Relaxed crystal structures

LaCd2 (P6/mmm), relaxed in r2SCAN:
{"group": "P6/mmm", "cell": {"a": 5.077, "c": 3.617}, "sites": [["La", "1a", 0, 0, 0], ["Cd", "2d", "1/3", "2/3", 0.5]]}

SrCdGa (C2/m), relaxed in r2SCAN:
{"group": "C2/m", "cell": {"a": 11.476, "b": 4.817, "c": 7.911, "beta": 134.15}, "sites": [["Sr", "4i", 0.0433, 0, 0.2898], ["Cd", "4i", 0.3259, 0, 0.8883], ["Ga", "4i", 0.3479, 0, 0.3012]]}

Ba2Cd3Sn (Fmmm), relaxed in r2SCAN:
{"group": "Fmmm", "cell": {"a": 8.714, "b": 10.294, "c": 17.783}, "sites": [["Ba", "8f", 0.25, 0.25, 0.25], ["Ba", "8g", 0.2431, 0, 0], ["Cd", "8i", 0, 0, 0.1669], ["Cd", "16m", 0, 0.2485, 0.417], ["Sn", "8i", 0, 0, 0.3354]]}

BaCdIn (C2/m), relaxed in r2SCAN:
{"group": "C2/m", "cell": {"a": 12.044, "b": 5.223, "c": 8.583, "beta": 133.71}, "sites": [["Ba", "4i", 0.0431, 0, 0.2982], ["Cd", "4i", 0.3342, 0, 0.2738], ["In", "4i", 0.3383, 0, 0.8969]]}

ThMgCd4 (P6/mmm), relaxed in r2SCAN:
{"group": "P6/mmm", "cell": {"a": 4.887, "c": 6.948}, "sites": [["Th", "1a", 0, 0, 0], ["Mg", "1b", 0, 0, 0.5], ["Cd", "4h", "1/3", "2/3", 0.2603]]}

SrCdTl (C2/m), relaxed in r2SCAN:
{"group": "C2/m", "cell": {"a": 11.897, "b": 5.046, "c": 8.06, "beta": 132.28}, "sites": [["Sr", "4i", 0.0384, 0, 0.2892], ["Cd", "4i", 0.3405, 0, 0.8895], ["Tl", "4i", 0.3326, 0, 0.2793]]}

SrCdIn (C2/m), relaxed in r2SCAN:
{"group": "C2/m", "cell": {"a": 11.91, "b": 5.024, "c": 8.061, "beta": 133.26}, "sites": [["Sr", "4i", 0.0397, 0, 0.2869], ["Cd", "4i", 0.3366, 0, 0.889], ["In", "4i", 0.3363, 0, 0.2859]]}
